Relaxed point defects in CaNbO4 (P21/c)

Each is one defect in a periodic cell, named by the atoms that it adds and removes. Nearby atoms may have rearranged, and its site needn't be the most stable one. Unless it was free, the lattice is the bulk crystal's, which may come from another functional.

Nb in place of one O atom (Ca16Nb17O63, charge +5), loosely relaxed in r2SCAN:
96
Lattice="0 11.4089 0 10.1917 5.7045 0.1424 1.3977 5.7045 -11.2193" pbc="T T T"
O 9.711 12.936 -10.874
O 9.056 15.674 -10.859
O 1.578 11.36 -10.757
O 9.628 18.778 -10.788
O 2.051 6.087 -10.7
O 9.584 10.492 -10.566
O 7.49 8.761 -10.096
O 5.705 16.461 -9.981
Nb 3.31 11.34 -9.915
Nb 3.917 17.097 -9.928
Ca 7.693 17.352 -9.858
O 7.268 13.754 -9.834
Ca 5.157 8.814 -9.729
Ca 7.433 11.327 -9.693
Ca 4.992 14.178 -9.679
O 5.255 11.171 -9.536
Nb 10.786 11.886 -9.5
Nb 8.995 14.373 -9.5
Nb 9.337 19.992 -9.396
O 11.106 13.894 -9.087
O 10.995 21.119 -8.953
O 3.031 9.871 -8.703
O 3.237 12.798 -8.657
O 3.339 15.806 -8.658
O 4.096 7.062 -8.6
O 9.058 12.481 -8.323
O 1.393 7.453 -8.077
O 8.61 15.623 -8.059
O 8.767 18.515 -8.146
O 8.423 9.888 -7.949
O 11.161 20.19 -7.865
Nb 3.166 8.531 -7.172
Nb 2.915 14.243 -7.175
O 4.895 14.421 -7.202
O 5.033 9.015 -7.128
Ca 4.633 11.372 -6.992
Ca 4.629 16.888 -6.838
Ca 7.126 8.397 -6.676
Nb 8.704 11.335 -6.686
Nb 8.795 17.153 -6.689
O 6.83 11.898 -6.618
Ca 7.047 14.218 -6.629
O 6.837 17.383 -6.549
O 10.551 11.163 -6.126
O 10.644 17.099 -6.145
O 2.8 4.206 -5.88
O 3.215 7.106 -5.874
O 2.764 9.846 -5.913
O 3.033 12.854 -5.878
O 8.795 13.006 -5.378
O 8.73 7.266 -5.295
O 8.215 10.017 -5.194
O 8.45 15.775 -5.228
O 0.806 5.799 -5.016
O 0.824 11.476 -4.966
O 4.627 11.034 -4.511
O 4.607 5.346 -4.382
Nb 2.622 5.679 -4.334
Nb 2.679 11.362 -4.335
Ca 6.805 5.782 -4.17
Ca 6.772 11.612 -4.194
O 6.569 14.031 -4.207
Ca 4.293 14.396 -4.198
Ca 4.306 8.632 -4.145
Nb 8.569 14.263 -3.991
O 6.55 8.13 -3.949
Nb 8.499 8.559 -3.893
O 10.297 14.357 -3.163
O 10.258 8.639 -3.103
O 2.443 4.307 -3.036
O 2.804 7.089 -3.026
O 2.519 10.006 -3.04
O 2.969 12.749 -3.003
O 7.805 10.025 -2.481
O 8.186 12.804 -2.535
O 8.263 7.08 -2.388
O 7.923 15.662 -2.359
O 0.626 2.591 -2.04
O 0.499 8.488 -1.997
O 4.409 14.687 -1.828
O 4.369 8.818 -1.729
Nb 2.523 2.792 -1.524
Ca 3.905 5.57 -1.49
Nb 2.401 8.5 -1.493
Ca 4.087 11.168 -1.458
Ca 6.48 8.444 -1.317
Nb 7.981 5.697 -1.161
Nb 8.148 11.43 -1.244
Ca 6.468 14.106 -1.239
O 6.147 5.965 -0.951
O 6.229 11.823 -0.942
O 9.989 11.204 -0.701
O 2.438 4.193 -0.192
O 2.61 7.079 -0.18
O 2.372 9.892 -0.208
O 3.034 12.859 -0.166

Nb in place of one O atom (Ca16Nb17O63, charge +7), loosely relaxed in r2SCAN:
96
Lattice="0 11.4089 0 10.1917 5.7045 0.1424 1.3977 5.7045 -11.2193" pbc="T T T"
O 9.28 18.642 -10.941
O 9.007 9.997 -10.835
O 9.411 12.933 -10.846
O 9.124 15.729 -10.799
O 1.539 5.777 -10.479
Nb 3.285 11.267 -10.322
O 1.291 11.962 -10.208
O 5.38 16.856 -10.048
Ca 5.201 8.553 -9.911
O 5.187 11.111 -9.894
Ca 5.12 14.474 -9.88
Nb 3.389 17.118 -9.912
Ca 7.545 11.531 -9.657
Ca 7.605 17.242 -9.657
Nb 9.288 20.027 -9.559
Nb 9.254 14.238 -9.543
O 7.325 14.111 -9.406
O 7.382 19.604 -9.291
O 11.313 14.985 -9.119
O 11.182 20.022 -8.974
O 3.478 7.163 -8.597
O 3.382 15.721 -8.543
O 2.863 11.067 -8.381
O 1.649 13.351 -8.324
Nb 11.008 16.861 -8.187
O 9.444 18.163 -8.187
O 9.262 12.828 -8.077
O 8.922 9.948 -8.023
O 9.143 15.759 -7.954
O 1.261 9.125 -7.814
O 4.947 9.107 -7.497
O 4.878 13.862 -7.477
O 6.858 17.446 -7.321
Nb 3.18 8.556 -7.098
O 7.015 11.651 -7.105
Nb 3.032 14.272 -7.13
Ca 7.17 8.701 -7.004
Ca 4.754 11.435 -6.985
Ca 7.231 13.995 -7.037
Ca 4.639 17.036 -6.939
Nb 8.973 11.423 -6.778
Nb 8.531 17.145 -6.536
O 10.713 17.398 -6.224
O 10.738 11.341 -5.99
O 3.007 15.625 -5.855
O 3.424 7.229 -5.783
O 2.921 9.891 -5.808
O 3.033 12.866 -5.819
O 8.31 7.233 -5.351
O 8.274 10.02 -5.271
O 8.525 12.929 -5.33
O 8.036 15.721 -5.323
O 0.868 11.339 -5.047
O 1.016 5.873 -4.872
O 4.756 5.342 -4.468
O 4.69 11.13 -4.541
Nb 2.75 11.39 -4.346
Nb 2.828 5.713 -4.216
Ca 4.362 14.365 -4.144
Ca 4.344 8.741 -4.006
Ca 6.854 11.514 -3.97
Nb 8.479 8.684 -3.895
Nb 8.429 14.222 -3.93
Ca 6.793 5.937 -3.82
O 6.521 8.377 -3.681
O 6.497 13.849 -3.73
O 10.384 8.652 -3.481
O 10.291 14.404 -3.405
O 2.614 10.063 -2.978
O 3.086 12.795 -2.966
O 2.726 4.317 -2.924
O 3.019 7.096 -2.917
O 8.409 7.071 -2.48
O 8.46 12.764 -2.459
O 7.961 15.717 -2.475
O 0.673 2.622 -2.389
O 8.233 9.998 -2.395
O 0.569 8.514 -2.282
Nb 2.408 2.69 -1.566
Nb 2.32 8.606 -1.494
O 4.292 8.877 -1.354
Ca 4.098 5.568 -1.292
Ca 6.563 8.502 -1.291
Ca 4.027 11.245 -1.258
O 6.277 11.601 -1.301
Ca 6.551 14.131 -1.336
O 4.319 3.17 -1.191
Nb 8.201 5.72 -1.16
O 6.228 6.105 -1.093
Nb 8.207 11.456 -1.09
O 9.986 16.985 -0.433
O 2.438 12.73 -0.228
O 2.419 7.111 -0.133
O 2.096 9.866 -0.126
O 10.125 11.303 -0.136
O 2.026 3.936 -0.006

Nb in place of one O atom (Ca16Nb17O63, charge +4, atomic moments summing to 0.9 μB), loosely relaxed in r2SCAN:
96
Lattice="0 11.4089 0 10.1917 5.7045 0.1424 1.3977 5.7045 -11.2193" pbc="T T T"
O 9.726 12.924 -10.884
O 9.073 15.676 -10.863
O 1.592 11.378 -10.767
O 9.585 18.767 -10.818
O 2.051 6.075 -10.687
O 9.583 10.5 -10.557
O 7.464 8.798 -10.125
O 5.701 16.465 -9.989
Nb 3.315 11.342 -9.915
O 7.264 13.745 -9.882
Nb 3.911 17.098 -9.925
Ca 7.714 17.316 -9.84
Ca 5.159 8.814 -9.73
Ca 7.433 11.335 -9.682
Ca 5.003 14.184 -9.678
O 5.255 11.167 -9.53
Nb 10.772 11.879 -9.496
Nb 8.986 14.363 -9.485
Nb 9.288 19.983 -9.395
O 11.114 13.89 -9.103
O 10.978 21.091 -8.946
O 3.03 9.872 -8.701
O 3.25 12.799 -8.654
O 3.341 15.807 -8.653
O 4.1 7.062 -8.597
O 9.058 12.507 -8.314
O 8.729 18.564 -8.165
O 1.399 7.464 -8.081
O 8.577 15.617 -8.085
O 8.415 9.914 -7.967
O 1.01 14.493 -7.98
Nb 3.174 8.529 -7.175
Nb 2.923 14.246 -7.175
O 4.91 14.431 -7.212
O 5.043 9.012 -7.138
Ca 4.637 11.369 -6.989
Ca 4.641 16.884 -6.836
Ca 7.15 8.392 -6.682
Nb 8.696 11.337 -6.669
Nb 8.788 17.152 -6.682
O 6.815 11.901 -6.637
Ca 7.066 14.215 -6.621
O 6.823 17.382 -6.557
O 10.663 17.109 -6.175
O 10.564 11.167 -6.144
O 2.824 4.204 -5.868
O 3.229 7.106 -5.874
O 2.777 9.841 -5.91
O 3.056 12.856 -5.873
O 8.715 7.25 -5.264
O 8.766 12.968 -5.35
O 8.209 10.015 -5.207
O 8.442 15.736 -5.227
O 0.828 5.806 -5.036
O 0.847 11.486 -4.992
O 4.631 11.033 -4.505
O 4.618 5.351 -4.366
Nb 2.632 5.681 -4.336
Nb 2.681 11.363 -4.338
Ca 6.831 5.797 -4.181
Ca 6.786 11.611 -4.186
O 6.55 14.02 -4.188
Ca 4.296 14.396 -4.195
Ca 4.313 8.638 -4.14
Nb 8.55 14.272 -3.976
O 6.536 8.14 -3.947
Nb 8.491 8.554 -3.889
O 10.298 14.369 -3.171
O 10.259 8.636 -3.106
O 2.441 4.313 -3.033
O 2.812 7.093 -3.025
O 2.521 10.008 -3.037
O 2.967 12.751 -3
O 7.791 10.033 -2.475
O 8.175 12.791 -2.524
O 8.248 7.065 -2.394
O 7.912 15.653 -2.355
O 0.63 2.594 -2.041
O 0.511 8.483 -2.009
O 4.406 14.685 -1.828
O 4.372 8.822 -1.723
Nb 2.52 2.793 -1.525
Ca 3.909 5.568 -1.493
Nb 2.405 8.501 -1.493
Ca 4.083 11.168 -1.453
Ca 6.49 8.455 -1.297
Nb 7.964 5.696 -1.154
Nb 8.137 11.428 -1.223
Ca 6.468 14.089 -1.238
O 6.131 5.964 -0.941
O 6.205 11.809 -0.938
O 9.996 11.218 -0.708
O 2.442 4.196 -0.19
O 2.621 7.078 -0.178
O 2.368 9.889 -0.204
O 3.024 12.861 -0.164

Nb in place of one O atom (Ca16Nb17O63, charge +6, atomic moments summing to 0.8 μB), loosely relaxed in r2SCAN:
96
Lattice="0 11.4089 0 10.1917 5.7045 0.1424 1.3977 5.7045 -11.2193" pbc="T T T"
O 9.368 12.904 -10.895
O 9.001 15.697 -10.858
O 9.342 18.689 -10.923
O 9.205 9.976 -10.757
O 1.567 5.838 -10.467
Nb 3.242 11.268 -10.337
O 1.283 11.937 -10.227
O 5.405 16.855 -10.05
Ca 5.168 8.627 -9.868
Ca 5.09 14.451 -9.92
Nb 3.43 17.174 -9.914
O 5.135 11.156 -9.846
Ca 7.554 11.463 -9.663
Nb 9.152 14.226 -9.598
Ca 7.607 17.284 -9.626
Nb 9.351 19.98 -9.473
O 7.242 13.94 -9.441
O 7.425 8.339 -9.316
O 11.192 14.831 -9.178
O 3.525 7.233 -8.649
O 1.145 14.26 -8.526
O 3.391 15.809 -8.537
O 2.815 10.749 -8.422
O 1.796 12.953 -8.26
O 9.416 18.138 -8.256
Nb 10.935 16.711 -8.156
O 9.234 12.776 -8.122
O 8.945 15.705 -8.061
O 9.052 9.895 -7.953
O 1.148 8.899 -7.895
O 4.781 13.909 -7.521
O 4.913 9.117 -7.408
O 6.887 17.57 -7.31
O 7.017 11.572 -7.167
Nb 2.904 14.333 -7.202
Nb 3.083 8.647 -7.115
Ca 4.713 11.469 -7.052
Ca 7.197 14.001 -7.094
Ca 4.657 5.711 -6.973
Ca 7.156 8.722 -6.971
Nb 8.977 11.44 -6.782
Nb 8.574 17.154 -6.501
O 10.593 16.904 -6.323
O 2.915 4.233 -5.876
O 10.711 11.43 -5.932
O 3.31 7.252 -5.84
O 2.772 9.917 -5.777
O 3.044 12.93 -5.777
O 8.431 12.937 -5.363
O 8.404 7.241 -5.337
O 7.947 15.724 -5.339
O 8.266 10.029 -5.243
O 1 5.905 -4.809
O 4.756 11.08 -4.694
O 4.771 5.384 -4.613
O 0.857 11.575 -4.351
Nb 2.852 5.753 -4.258
Nb 2.789 11.491 -4.33
Ca 4.384 14.412 -4.295
Ca 4.363 8.776 -4.157
Ca 6.83 11.549 -4.007
Nb 8.475 8.693 -3.879
Nb 8.416 14.241 -3.949
Ca 6.792 5.911 -3.809
O 6.515 8.297 -3.726
O 6.486 13.905 -3.684
O 10.305 14.376 -3.502
O 10.371 8.757 -3.443
O 2.842 4.337 -2.959
O 3.099 7.13 -2.955
O 2.834 10.095 -2.934
O 3.32 12.825 -2.935
O 0.79 2.606 -2.454
O 8.422 7.077 -2.463
O 8.475 12.752 -2.497
O 8.062 15.701 -2.476
O 0.643 8.568 -2.396
O 8.098 10.006 -2.4
Nb 2.513 2.711 -1.598
Nb 2.355 8.649 -1.529
Ca 4.075 5.639 -1.283
Ca 6.554 8.42 -1.327
Ca 6.557 14.21 -1.294
Nb 8.271 5.705 -1.157
O 4.32 8.805 -1.186
Ca 4.074 11.231 -1.218
O 6.259 11.768 -1.235
O 4.34 3.276 -1.057
O 6.26 5.959 -1.135
Nb 8.169 11.483 -1.113
O 10.05 17.065 -0.431
O 2.489 12.763 -0.254
O 2.352 7.103 -0.182
O 10.019 11.33 -0.167
O 2 3.995 -0.086
O 2.087 9.888 -0.147

O in place of one Ca atom (Ca15Nb16O65, charge -2), loosely relaxed in r2SCAN:
96
Lattice="0 11.4089 0 10.1917 5.7045 0.1424 1.3977 5.7045 -11.2193" pbc="T T T"
O 9.047 9.923 -10.911
O 9.297 12.884 -10.915
O 8.909 15.643 -10.937
O 9.389 18.593 -10.886
O 1.518 11.31 -10.461
O 1.608 5.862 -10.446
O 5.325 11.724 -10.195
O 5.434 16.663 -10.097
Nb 3.447 11.34 -9.916
Ca 5.032 14.246 -9.861
Nb 3.532 17.156 -9.888
Ca 7.499 11.432 -9.758
Ca 7.554 17.259 -9.807
Nb 9.149 14.255 -9.603
O 7.311 19.598 -9.568
Nb 9.401 19.973 -9.585
O 6.46 9.368 -9.39
O 7.228 13.878 -9.41
O 11 14.426 -9.003
O 11.224 20.027 -8.977
O 3.506 12.797 -8.561
O 3.349 15.732 -8.608
O 3.729 7.045 -8.493
O 3.455 10.05 -8.53
O 8.846 9.942 -8.124
O 9.109 12.748 -8.088
O 8.644 15.723 -8.113
O 9.069 18.474 -8.143
O 1.319 8.442 -7.901
O 1.262 14.258 -7.734
Ca 7.09 8.52 -7.238
Nb 3.117 8.537 -7.131
Nb 3.154 14.242 -7.124
O 5.104 14.585 -7.149
Ca 7.259 14.074 -7.038
Ca 4.69 11.225 -6.887
O 6.905 11.654 -6.867
Ca 4.676 16.958 -6.865
Nb 8.882 11.376 -6.809
Nb 8.785 17.153 -6.797
O 6.851 17.549 -6.821
O 4.997 8.868 -6.645
O 10.664 11.331 -6.037
O 10.583 16.996 -6.038
O 2.897 4.176 -5.784
O 3.104 7.103 -5.8
O 2.744 9.908 -5.809
O 3.315 12.844 -5.773
O 8.286 9.949 -5.311
O 8.567 12.888 -5.321
O 8.151 15.66 -5.343
O 8.614 18.588 -5.266
O 0.872 11.616 -4.92
O 0.821 5.75 -4.839
O 4.729 11.022 -4.455
O 4.712 5.375 -4.433
Nb 2.723 5.712 -4.289
Ca 4.359 8.67 -4.282
Nb 2.749 11.39 -4.332
Ca 6.89 11.529 -4.18
Ca 6.872 5.868 -4.116
Ca 4.302 14.407 -4.095
Nb 8.482 8.561 -3.969
Nb 8.409 14.276 -4.009
O 6.518 8.183 -3.786
O 6.472 13.864 -3.825
O 10.276 14.432 -3.443
O 10.31 8.705 -3.267
O 2.542 4.365 -2.987
O 2.991 7.125 -2.991
O 2.686 10.008 -3.007
O 2.943 12.777 -2.998
O 8.38 7.037 -2.469
O 7.905 10.006 -2.505
O 8.348 12.75 -2.493
O 7.967 15.688 -2.504
O 0.491 8.477 -2.283
O 0.587 2.704 -2.132
O 4.354 3.216 -1.674
Nb 2.297 8.552 -1.497
Nb 2.449 2.835 -1.432
Ca 6.506 8.361 -1.379
Ca 3.955 5.623 -1.29
O 4.299 8.762 -1.253
Ca 3.975 11.19 -1.29
Ca 6.503 14.14 -1.317
Nb 8.176 5.69 -1.153
O 6.195 5.973 -1.175
Nb 8.129 11.405 -1.176
O 6.161 11.788 -1.096
O 9.92 11.232 -0.436
O 9.964 17.04 -0.385
O 2.114 7.14 -0.276
O 2.516 12.751 -0.259
O 2.266 4.269 -0.209
O 2.099 9.929 -0.222

O in place of one Ca atom (Ca15Nb16O65, charge -4), loosely relaxed in r2SCAN:
96
Lattice="0 11.4089 0 10.1917 5.7045 0.1424 1.3977 5.7045 -11.2193" pbc="T T T"
O 8.928 9.963 -10.939
O 9.411 12.919 -10.888
O 9.097 15.665 -10.873
O 9.381 18.608 -10.927
O 1.618 5.845 -10.48
O 1.596 11.166 -10.394
O 5.471 11.488 -10.175
O 5.473 16.688 -10.168
Nb 3.557 17.115 -9.972
Ca 5.101 14.221 -9.942
Nb 3.576 11.083 -9.843
Ca 7.613 11.597 -9.792
Ca 7.579 17.234 -9.762
Nb 9.173 19.973 -9.597
O 7.334 13.977 -9.461
Nb 9.321 14.276 -9.527
O 7.323 19.517 -9.43
O 4.127 9.246 -9.314
O 11.021 20.187 -8.973
O 11.133 14.294 -8.745
O 3.46 15.644 -8.706
O 3.827 12.823 -8.601
O 3.61 6.93 -8.517
O 8.62 10.008 -8.126
O 9.089 12.734 -8.103
O 8.79 15.688 -8.069
O 9.203 18.468 -8.074
O 2.789 10.673 -8.045
O 1.338 14.139 -7.88
Nb 3.249 8.784 -7.611
O 1.27 8.286 -7.528
Nb 3.181 14.187 -7.224
Ca 7.122 8.411 -7.12
Ca 7.286 14.136 -7.032
O 5.138 14.573 -6.982
O 6.892 17.471 -6.989
Ca 4.675 16.929 -6.927
Ca 4.707 11.385 -6.788
Nb 8.834 11.39 -6.778
O 6.896 11.801 -6.761
Nb 8.857 17.154 -6.78
O 4.999 8.995 -6.731
O 10.601 11.234 -6.024
O 2.911 15.625 -5.913
O 10.557 17.053 -5.877
O 3.245 7.109 -5.842
O 3.207 12.853 -5.795
O 2.797 9.922 -5.718
O 8.487 7.206 -5.309
O 8.216 9.951 -5.314
O 8.647 12.918 -5.302
O 8.158 15.68 -5.309
O 0.842 5.741 -4.864
O 0.793 11.65 -4.728
O 4.804 5.324 -4.491
Nb 2.81 5.761 -4.458
Ca 4.327 8.663 -4.426
O 4.793 11.098 -4.43
Nb 2.748 11.292 -4.374
Ca 4.318 14.392 -4.216
Ca 6.88 5.868 -4.08
Ca 6.91 11.543 -4.1
Nb 8.456 8.575 -3.956
Nb 8.449 14.286 -3.995
O 6.523 13.85 -3.81
O 6.495 8.21 -3.743
O 10.302 14.453 -3.391
O 10.301 8.692 -3.344
O 2.641 4.331 -3.134
O 3.059 7.105 -3.024
O 2.757 9.973 -2.97
O 3.011 12.761 -3.021
O 8.409 7.037 -2.489
O 8.001 9.999 -2.481
O 8.415 12.749 -2.481
O 7.95 15.7 -2.487
O 0.554 8.39 -2.27
O 0.61 2.698 -2.226
O 4.424 14.634 -1.683
Nb 2.498 2.837 -1.557
Nb 2.373 8.463 -1.494
Ca 3.984 5.599 -1.353
Ca 3.995 11.197 -1.352
Ca 6.529 14.073 -1.379
Ca 6.545 8.438 -1.327
Nb 8.173 5.704 -1.154
O 6.223 6.098 -1.157
O 4.348 8.735 -1.172
Nb 8.236 11.416 -1.134
O 6.225 11.69 -1.142
O 2.247 4.337 -0.433
O 10.009 11.263 -0.38
O 9.954 16.962 -0.398
O 2.12 9.897 -0.265
O 2.513 12.771 -0.31
O 2.251 7.079 -0.232

O in place of one Ca atom (Ca15Nb16O65, charge -1, atomic moments summing to 0.8 μB), loosely relaxed in r2SCAN:
96
Lattice="0 11.4089 0 10.1917 5.7045 0.1424 1.3977 5.7045 -11.2193" pbc="T T T"
O 9.016 9.894 -10.855
O 9.306 12.872 -10.909
O 8.928 15.638 -10.936
O 9.298 18.617 -10.837
O 1.623 5.859 -10.436
O 1.527 11.353 -10.435
O 5.369 11.678 -10.196
O 5.449 16.663 -10.113
Nb 3.47 11.343 -9.917
Ca 5.034 14.262 -9.863
Nb 3.552 17.172 -9.895
Ca 7.531 11.483 -9.761
Ca 7.559 17.208 -9.804
Nb 9.184 14.252 -9.608
O 7.124 19.616 -9.642
O 6.31 9.257 -9.515
Nb 9.449 19.968 -9.516
O 7.247 13.906 -9.413
O 11.34 20.016 -9.156
O 11.023 14.399 -8.997
O 3.548 12.807 -8.57
O 3.391 15.737 -8.615
O 3.737 7.05 -8.497
O 3.469 10.058 -8.534
O 8.915 18.543 -8.152
O 8.727 9.9 -8.133
O 9.105 12.714 -8.11
O 8.682 15.737 -8.117
O 1.321 8.45 -7.875
O 1.267 14.276 -7.883
Nb 3.144 8.547 -7.132
Nb 3.143 14.251 -7.149
O 5.091 14.577 -7.105
Ca 7.246 14.08 -7.042
Ca 7.186 8.454 -6.937
Ca 4.674 11.246 -6.874
O 6.887 11.677 -6.865
Ca 4.66 16.96 -6.86
Nb 8.85 11.374 -6.807
Nb 8.775 17.12 -6.776
O 6.843 17.499 -6.764
O 5.042 8.879 -6.683
O 10.627 11.304 -6.038
O 10.574 17.022 -6.047
O 2.869 4.187 -5.815
O 3.124 7.119 -5.798
O 2.773 9.922 -5.818
O 3.272 12.855 -5.788
O 8.606 7.207 -5.286
O 8.274 9.946 -5.293
O 8.57 12.88 -5.334
O 8.19 15.665 -5.346
O 0.81 5.735 -4.856
O 0.862 11.63 -4.93
O 4.698 5.371 -4.427
O 4.719 11.045 -4.445
Nb 2.711 5.709 -4.3
Nb 2.742 11.404 -4.331
Ca 4.346 8.68 -4.244
Ca 6.862 5.855 -4.092
Ca 6.879 11.526 -4.149
Ca 4.309 14.407 -4.119
Nb 8.427 14.26 -4.007
Nb 8.503 8.56 -3.933
O 6.527 8.184 -3.785
O 6.489 13.875 -3.828
O 10.28 14.409 -3.43
O 10.32 8.676 -3.251
O 2.546 4.355 -3.003
O 2.943 7.126 -3.007
O 2.652 10.022 -3.016
O 2.947 12.791 -3.002
O 8.389 7.015 -2.466
O 7.937 10.002 -2.485
O 8.358 12.752 -2.487
O 7.989 15.672 -2.498
O 0.474 8.512 -2.257
O 0.598 2.705 -2.114
O 4.368 3.23 -1.668
Nb 2.295 8.559 -1.499
Nb 2.464 2.845 -1.426
Ca 6.51 8.354 -1.375
Ca 3.958 5.641 -1.31
O 4.308 8.767 -1.338
Ca 3.982 11.196 -1.31
Ca 6.519 14.137 -1.344
O 6.211 5.958 -1.168
Nb 8.132 11.412 -1.161
Nb 8.185 5.664 -1.143
O 6.173 11.77 -1.122
O 9.901 11.291 -0.388
O 9.959 17.007 -0.359
O 2.171 7.149 -0.267
O 2.539 12.758 -0.259
O 2.262 4.283 -0.219
O 2.124 9.936 -0.228

O in place of one Ca atom (Ca15Nb16O65, charge +1, atomic moments summing to 2.5 μB), loosely relaxed in r2SCAN:
96
Lattice="0 11.4089 0 10.1917 5.7045 0.1424 1.3977 5.7045 -11.2193" pbc="T T T"
O 9.382 12.883 -10.86
O 8.977 15.619 -10.898
O 9.369 18.588 -10.78
O 9.157 21.308 -10.795
O 1.7 5.956 -10.506
O 1.548 11.23 -10.434
O 5.362 11.661 -10.194
O 5.471 16.69 -10.089
Nb 3.481 11.339 -9.915
Ca 4.99 14.254 -9.88
Nb 3.588 17.198 -9.91
Ca 7.537 11.401 -9.762
O 1.39 14.325 -9.763
Ca 7.601 17.245 -9.819
O 7.232 19.629 -9.76
O 6.349 9.208 -9.561
Nb 9.104 14.224 -9.583
Nb 9.644 19.955 -9.452
O 7.21 13.9 -9.442
O 11.119 14.363 -8.876
O 3.522 12.801 -8.586
O 3.431 15.742 -8.62
O 3.684 7.085 -8.486
O 3.499 10.047 -8.521
O 1.157 14.291 -8.285
O 8.752 9.899 -8.111
O 9.079 12.727 -8.089
O 8.673 15.718 -8.113
O 8.915 18.53 -8.123
O 1.15 8.605 -7.722
Nb 3.041 14.273 -7.21
Nb 3.29 8.57 -7.103
Ca 7.216 8.452 -7.011
Ca 7.206 14.071 -6.999
O 4.994 14.483 -6.973
Ca 4.64 11.363 -6.854
O 6.874 11.682 -6.856
Ca 4.638 16.93 -6.851
Nb 8.823 11.366 -6.797
Nb 8.753 17.101 -6.772
O 6.829 17.493 -6.728
O 5.089 8.919 -6.608
O 10.59 11.244 -6.022
O 10.549 17.033 -6.041
O 2.759 4.203 -5.888
O 3.06 12.871 -5.852
O 3.131 7.133 -5.802
O 2.772 9.925 -5.831
O 8.591 7.204 -5.254
O 8.218 9.924 -5.27
O 8.561 12.87 -5.31
O 8.181 15.653 -5.336
O 0.775 5.73 -4.852
O 0.786 11.573 -4.896
O 4.653 5.331 -4.46
O 4.662 11.14 -4.459
Nb 2.674 5.697 -4.306
Nb 2.676 11.431 -4.325
Ca 4.28 8.705 -4.161
Ca 4.315 14.377 -4.213
Ca 6.832 5.785 -4.094
Ca 6.855 11.549 -4.123
Nb 8.435 14.251 -3.997
Nb 8.359 8.533 -3.931
O 6.462 8.161 -3.757
O 6.494 13.886 -3.833
O 10.281 14.407 -3.403
O 10.403 8.599 -3.245
O 2.558 4.317 -3.021
O 2.862 7.114 -3.016
O 2.618 10.046 -3.016
O 2.901 12.837 -3.01
O 7.982 9.977 -2.472
O 8.362 12.748 -2.461
O 7.985 15.677 -2.47
O 8.348 7.021 -2.447
O 0.434 8.561 -2.211
O 0.496 2.772 -2.113
O 4.451 3.258 -1.656
Nb 2.258 8.566 -1.495
Nb 2.608 2.869 -1.434
O 4.299 8.73 -1.428
Ca 3.978 5.719 -1.312
Ca 6.514 8.348 -1.328
Ca 4.009 11.176 -1.325
Ca 6.594 14.131 -1.258
Nb 8.212 5.643 -1.118
Nb 8.165 11.408 -1.146
O 6.204 11.747 -1.092
O 6.242 5.954 -1.048
O 9.939 11.22 -0.392
O 10.03 17.067 -0.41
O 2.279 4.288 -0.258
O 2.166 7.161 -0.251
O 2.62 12.785 -0.269
O 2.174 9.954 -0.221

O in place of one Nb atom (Ca16Nb15O65, charge +1, atomic moments summing to 1.7 μB), loosely relaxed in r2SCAN:
96
Lattice="0 11.4089 0 10.1917 5.7045 0.1424 1.3977 5.7045 -11.2193" pbc="T T T"
O 9.075 10.004 -10.934
O 9.35 12.856 -10.93
O 9.054 15.647 -10.948
O 9.432 18.63 -10.941
O 1.483 5.821 -10.616
O 1.471 11.418 -10.57
O 5.452 11.024 -9.863
Nb 3.562 11.383 -9.93
O 5.696 16.606 -9.899
Ca 5.077 8.61 -9.8
Ca 5.052 14.514 -9.789
Ca 7.605 11.533 -9.707
Ca 7.685 17.258 -9.717
Nb 9.193 14.252 -9.6
O 7.298 19.64 -9.55
Nb 9.249 19.965 -9.604
O 7.256 13.869 -9.516
O 3.439 17.259 -9.256
O 11.058 14.278 -8.999
O 11.096 20.079 -8.94
O 3.204 10.029 -8.642
O 3.568 12.826 -8.629
O 3.933 7.041 -8.542
O 2.894 16.412 -8.39
O 8.686 10.001 -8.134
O 9.05 12.757 -8.107
O 8.741 15.695 -8.117
O 9.097 18.482 -8.094
O 1.308 8.28 -7.868
O 1.291 14.192 -7.764
O 4.984 14.706 -7.403
O 5.041 8.874 -7.26
Nb 3.087 8.549 -7.105
Ca 7.223 14.129 -7.058
Nb 3.126 14.193 -7.073
Ca 7.261 8.401 -7.033
Ca 4.708 11.203 -6.935
Ca 4.772 16.979 -6.918
Nb 8.849 11.396 -6.795
O 6.867 11.783 -6.755
Nb 8.914 17.109 -6.775
O 6.951 17.47 -6.718
O 10.66 11.25 -6.122
O 10.726 17.014 -6.073
O 3.297 7.145 -5.8
O 2.878 9.897 -5.828
O 3.406 12.851 -5.786
O 2.941 15.574 -5.805
O 8.249 9.951 -5.334
O 8.667 12.886 -5.303
O 8.304 15.652 -5.336
O 8.71 18.605 -5.279
O 0.885 5.809 -4.975
O 0.971 11.602 -4.935
O 4.727 5.361 -4.403
O 4.717 10.973 -4.449
Nb 2.734 5.709 -4.342
Ca 6.898 5.852 -4.247
Nb 2.802 11.39 -4.243
Ca 6.861 11.556 -4.233
Nb 8.485 8.566 -3.989
Ca 4.328 8.655 -4.049
Nb 8.483 14.257 -4.01
Ca 4.338 14.447 -4.042
O 6.534 8.164 -3.868
O 6.523 13.898 -3.901
O 10.285 14.377 -3.288
O 10.278 8.703 -3.244
O 2.546 4.351 -3.043
O 2.89 7.083 -3.01
O 2.547 10.027 -2.977
O 2.962 12.821 -2.98
O 8.337 7.056 -2.46
O 7.901 10.019 -2.519
O 8.322 12.752 -2.487
O 7.93 15.715 -2.506
O 0.505 2.682 -2.101
O 0.441 8.539 -2.093
O 4.377 3.272 -1.601
Nb 2.39 2.839 -1.497
Nb 2.324 8.548 -1.459
O 4.313 8.855 -1.532
Ca 3.906 5.572 -1.409
Ca 6.482 8.467 -1.377
Ca 6.504 14.113 -1.38
Nb 7.944 5.719 -1.206
O 6.097 6.062 -1.204
Nb 8.015 11.415 -1.204
O 6.132 11.768 -1.092
Ca 3.838 11.22 -0.877
O 10.045 11.283 -0.502
O 10.188 17.094 -0.477
O 2.612 1.583 -0.182
O 2.238 4.285 -0.218
O 2.524 7.048 -0.193
O 2.148 9.747 -0.114
